Relaxed structures: Fm-3m ZrO2(110) on F-43m GaSb(110)

3 cells of ZrO2(110) on 2 of GaSb(110), with [1-1-2] along [001]; the film is strained by −1.8% and −1.8% in the plane and +1.6% along its normal. The learned potential PET-MAD placed the film on the substrate, for up to three pairs of terminations. DFT then relaxed up to 6 Å on each side of the interface, with the rest of the substrate held and the rest of the film rigid, and the same atoms of each slab alone.

The interface (22 Ga, 66 O, 22 Sb and 33 Zr atoms), relaxed in r2SCAN+rVV10:
143
Lattice="0 6.1097 0 -8.6404 0 0 0 0 57.6" pbc="T T F"
Sb -6.486 1.736 7.224
Sb -2.166 1.736 7.224
Ga -4.328 0.458 8.003
Ga -0.007 0.458 8.003
Ga -6.476 3.026 9.561
Ga -2.155 3.026 9.561
Sb -8.637 4.568 9.689
Sb -4.317 4.568 9.689
Ga -8.637 0.015 11.832
Ga -4.317 0.015 11.832
Sb -6.477 1.552 11.796
Sb -2.157 1.552 11.796
Ga -6.48 3.055 13.978
Ga -2.16 3.055 13.978
Sb -4.32 4.582 13.978
Sb 0 4.582 13.978
Ga -4.32 0 16.138
Ga 0 0 16.138
Sb -6.48 1.527 16.138
Sb -2.16 1.527 16.138
Ga -6.48 3.055 18.298
Ga -2.16 3.055 18.298
Sb -4.32 4.582 18.298
Sb 0 4.582 18.298
Ga -4.32 0 20.458
Ga 0 0 20.458
Sb -6.48 1.527 20.458
Sb -2.16 1.527 20.458
Ga -6.48 3.055 22.618
Ga -2.16 3.055 22.618
Sb -4.32 4.582 22.618
Sb 0 4.582 22.618
Ga -4.332 0.008 24.76
Ga -0.02 0.001 24.764
Sb -6.494 1.538 24.807
Sb -2.176 1.529 24.788
Sb -4.319 4.556 26.917
Sb -0.065 4.584 26.91
Ga -2.182 2.982 27.007
Ga -6.539 3.104 26.964
Ga -4.255 0.426 28.616
Ga -0.027 0.053 29.009
Sb -6.519 1.634 29.161
Sb -2.096 1.701 29.377
O -8.539 4.99 30.43
O -2.871 4.51 31.955
O -4.296 2.286 32.061
Zr -0.77 4.538 32.057
O -5.733 0.151 32.166
Zr -6.361 2.098 32.166
O -8.329 2.709 32.22
Zr -3.488 0.345 32.304
O -1.406 0.483 32.252
Zr -3.601 3.394 33.663
O -5.854 3.494 33.683
Zr -0.619 1.546 33.811
O -8.381 5.273 33.755
O -1.51 3.443 33.949
O -7.126 1.352 34.01
O -2.894 1.399 33.974
O -4.155 5.408 34.025
Zr -6.309 5.541 34.07
O -1.176 0.539 35.652
O -8.47 2.59 35.738
O -4.211 2.687 35.675
Zr -0.605 4.524 35.713
Zr -3.398 0.433 35.8
O -5.55 0.515 35.763
Zr -6.348 2.518 35.781
O -6.98 4.586 35.809
O -2.645 4.652 35.902
O -7.057 1.487 37.578
O -2.75 1.468 37.578
Zr -0.583 1.478 37.578
O -5.63 3.505 37.578
Zr -3.463 3.514 37.578
O -1.297 3.523 37.578
O -8.51 5.541 37.578
Zr -6.344 5.551 37.578
O -4.177 5.56 37.578
O -5.63 0.45 39.403
Zr -3.463 0.46 39.404
O -1.297 0.468 39.403
O -8.51 2.486 39.403
Zr -6.344 2.496 39.404
O -4.177 2.505 39.403
O -7.057 4.541 39.403
O -2.75 4.523 39.403
Zr -0.583 4.533 39.404
O -7.057 1.487 41.229
O -2.75 1.468 41.229
Zr -0.583 1.478 41.229
O -5.63 3.505 41.229
Zr -3.463 3.514 41.229
O -1.297 3.523 41.229
O -8.51 5.541 41.229
Zr -6.344 5.551 41.229
O -4.177 5.56 41.229
O -5.63 0.45 43.054
Zr -3.463 0.46 43.055
O -1.297 0.468 43.054
O -8.51 2.486 43.054
Zr -6.344 2.496 43.055
O -4.177 2.505 43.054
O -7.057 4.541 43.054
O -2.75 4.523 43.054
Zr -0.583 4.533 43.055
O -7.057 1.487 44.88
O -2.75 1.468 44.88
Zr -0.583 1.478 44.88
O -5.63 3.505 44.88
Zr -3.463 3.514 44.88
O -1.297 3.523 44.88
O -8.51 5.541 44.88
Zr -6.344 5.551 44.88
O -4.177 5.56 44.88
Zr -3.464 0.461 46.626
Zr -6.344 2.498 46.626
Zr -0.584 4.534 46.626
O -5.621 0.46 46.695
O -1.291 0.474 46.696
O -8.501 2.497 46.695
O -4.171 2.511 46.696
O -7.051 4.547 46.696
O -2.741 4.534 46.695
O -7.065 1.472 48.515
O -2.751 1.464 48.513
O -5.631 3.5 48.513
O -1.304 3.509 48.515
O -8.511 5.537 48.513
O -4.185 5.545 48.515
Zr -0.584 1.472 48.69
Zr -3.465 3.509 48.69
Zr -6.345 5.545 48.69
Zr -3.466 0.456 50.124
Zr -6.346 2.493 50.124
Zr -0.586 4.529 50.124
O -1.319 0.439 50.385
O -5.603 0.485 50.389
O -8.483 2.521 50.389
O -4.199 2.476 50.385
O -7.079 4.512 50.385
O -2.723 4.558 50.389

The strained slab of Fm-3m ZrO2(110) alone (66 O and 33 Zr atoms), relaxed in r2SCAN+rVV10:
99
Lattice="0 6.1097 0 -8.6404 0 0 0 0 32" pbc="T T F"
O -1.305 0.456 6.817
O -4.185 2.492 6.818
O -7.065 4.529 6.816
O -5.591 0.504 6.856
O -8.472 2.54 6.857
O -2.711 4.576 6.857
Zr -3.412 0.53 7.099
Zr -6.293 2.567 7.099
Zr -0.533 4.603 7.099
Zr -0.543 1.533 8.512
Zr -3.423 3.57 8.512
Zr -6.303 5.607 8.511
O -6.99 1.58 8.711
O -2.674 1.574 8.706
O -5.555 3.611 8.706
O -1.23 3.617 8.712
O -8.434 5.647 8.706
O -4.11 5.653 8.711
O -5.768 0.253 10.52
O -0.008 2.289 10.52
O -2.889 4.327 10.52
O -1.436 0.27 10.578
Zr -3.51 0.393 10.621
O -4.316 2.307 10.577
Zr -6.39 2.429 10.621
O -7.197 4.343 10.579
Zr -0.629 4.466 10.621
O -7.091 1.438 12.375
O -2.784 1.419 12.375
Zr -0.617 1.429 12.376
O -5.664 3.456 12.375
Zr -3.498 3.466 12.376
O -1.331 3.475 12.375
O -8.544 5.492 12.375
Zr -6.378 5.502 12.376
O -4.211 5.511 12.375
O -5.664 0.401 14.201
Zr -3.498 0.411 14.201
O -1.331 0.42 14.201
O -8.544 2.438 14.201
Zr -6.378 2.448 14.201
O -4.211 2.456 14.201
O -7.091 4.493 14.201
O -2.784 4.474 14.201
Zr -0.617 4.484 14.201
O -7.091 1.438 16.026
O -2.784 1.419 16.026
Zr -0.617 1.429 16.027
O -5.664 3.456 16.026
Zr -3.498 3.466 16.027
O -1.331 3.475 16.026
O -8.544 5.492 16.026
Zr -6.378 5.502 16.027
O -4.211 5.511 16.026
O -5.664 0.401 17.852
Zr -3.498 0.411 17.852
O -1.331 0.42 17.852
O -8.544 2.438 17.852
Zr -6.378 2.448 17.852
O -4.211 2.456 17.852
O -7.091 4.493 17.852
O -2.784 4.474 17.852
Zr -0.617 4.484 17.852
O -7.091 1.438 19.677
O -2.784 1.419 19.677
Zr -0.617 1.429 19.678
O -5.664 3.456 19.677
Zr -3.498 3.466 19.678
O -1.331 3.475 19.677
O -8.544 5.492 19.677
Zr -6.378 5.502 19.678
O -4.211 5.511 19.677
Zr -3.498 0.413 21.424
Zr -6.378 2.449 21.424
Zr -0.618 4.486 21.424
O -5.655 0.412 21.492
O -1.325 0.425 21.494
O -8.535 2.448 21.492
O -4.205 2.462 21.494
O -7.085 4.499 21.494
O -2.775 4.485 21.492
O -7.099 1.423 23.313
O -2.785 1.415 23.31
O -5.665 3.452 23.31
O -1.339 3.46 23.313
O -8.545 5.488 23.31
O -4.219 5.496 23.313
Zr -0.618 1.424 23.488
Zr -3.498 3.46 23.488
Zr -6.379 5.497 23.488
Zr -3.5 0.408 24.922
Zr -6.38 2.444 24.922
Zr -0.62 4.481 24.922
O -5.637 0.436 25.187
O -1.353 0.391 25.183
O -4.233 2.427 25.183
O -8.517 2.473 25.187
O -7.113 4.464 25.183
O -2.757 4.509 25.187
